Relaxed structures: Fm-3m Au(111) on P63mc PbI2(0001) [4H polytype]

7 cells of Au(111) on 3 of PbI2(0001), with [2-31] along [1-100]; the film is strained by +2.9% and +2.9% in the plane and −3.8% along its normal. The learned potential PET-MAD placed the film on the substrate, for up to three pairs of terminations. DFT then relaxed up to 6 Å on each side of the interface, with the rest of the substrate held and the rest of the film rigid, and the same atoms of each slab alone.

The interface (Au35I24Pb12), relaxed in r2SCAN+rVV10:
71
Lattice="0 7.915 0 -6.8545 -3.9575 0 0 0 50.4" pbc="T T F"
I -4.572 2.634 6.64
I -0.002 2.634 6.64
I -2.287 6.591 6.64
Pb -2.286 1.314 8.525
Pb -4.57 5.272 8.525
Pb -0.001 5.272 8.525
I -4.574 -0.005 10.402
I -2.289 3.953 10.402
I -0.004 7.91 10.402
I -4.57 -2.638 13.731
I -2.285 1.319 13.731
I 0 5.277 13.731
Pb -2.285 -1.319 15.613
Pb -4.57 2.638 15.613
Pb 0 2.638 15.613
I -4.57 0 17.494
I 0 0 17.494
I -2.285 3.958 17.494
I -2.285 -1.319 20.792
I -4.57 2.638 20.792
I 0 2.638 20.792
Pb -4.57 -2.638 22.674
Pb -2.285 1.319 22.674
Pb 0 5.277 22.674
I -4.57 0 24.555
I 0 0 24.555
I -2.285 3.958 24.555
I -6.824 1.293 27.832
I -2.302 1.32 27.825
I -4.585 5.217 27.828
Pb -6.85 -1.353 29.706
Pb -4.563 2.607 29.739
Pb -2.278 6.568 29.675
I -4.547 -0.066 31.605
I -2.256 3.963 31.598
I -0.031 7.885 31.599
Au -3.95 -0.921 34.582
Au -1.041 -0.271 34.591
Au -5.896 1.434 34.615
Au -2.974 1.959 34.615
Au -0.034 2.532 34.634
Au -4.899 4.212 34.614
Au -1.946 4.825 34.586
Au -6.547 -3.132 36.9
Au -5.554 -0.305 36.894
Au -2.63 0.265 36.887
Au -4.584 2.522 36.904
Au -1.65 3.102 36.898
Au -3.599 5.357 36.891
Au -0.671 5.924 36.894
Au -5.213 -1.995 39.16
Au -4.233 0.831 39.16
Au -1.296 1.397 39.16
Au -6.192 3.093 39.16
Au -3.254 3.658 39.16
Au -0.316 4.223 39.16
Au -2.275 6.485 39.16
Au -6.843 -1.431 41.437
Au -3.905 -0.865 41.437
Au -0.968 -0.3 41.437
Au -5.864 1.396 41.437
Au -2.926 1.962 41.437
Au -4.884 4.223 41.437
Au -1.947 4.788 41.437
Au -6.519 -3.126 43.76
Au -5.54 -0.299 43.76
Au -2.602 0.266 43.76
Au -4.561 2.527 43.76
Au -1.623 3.093 43.76
Au -3.581 5.354 43.76
Au -0.644 5.919 43.76

The strained slab of Fm-3m Au(111) alone (Au35), relaxed in r2SCAN+rVV10:
35
Lattice="0 7.915 0 -6.8545 -3.9575 0 0 0 22.4" pbc="T T F"
Au -3.933 -0.863 6.602
Au -0.996 -0.297 6.602
Au -5.892 1.399 6.602
Au -2.954 1.964 6.602
Au -0.016 2.529 6.602
Au -4.912 4.225 6.602
Au -1.975 4.791 6.602
Au -6.546 -3.123 8.92
Au -5.566 -0.296 8.92
Au -2.629 0.27 8.92
Au -4.587 2.531 8.92
Au -1.649 3.096 8.92
Au -3.608 5.358 8.92
Au -0.67 5.923 8.92
Au -5.24 -1.989 11.198
Au -4.261 0.838 11.198
Au -1.323 1.403 11.198
Au -6.219 3.099 11.198
Au -3.281 3.664 11.198
Au -0.344 4.23 11.198
Au -2.302 6.491 11.198
Au -3.932 -0.859 13.475
Au -0.995 -0.294 13.475
Au -5.891 1.403 13.475
Au -2.953 1.968 13.475
Au -0.016 2.533 13.475
Au -4.912 4.229 13.475
Au -1.974 4.795 13.475
Au -6.546 -3.12 15.798
Au -5.567 -0.293 15.798
Au -2.629 0.272 15.798
Au -4.588 2.534 15.798
Au -1.65 3.099 15.798
Au -3.609 5.36 15.798
Au -0.671 5.926 15.798
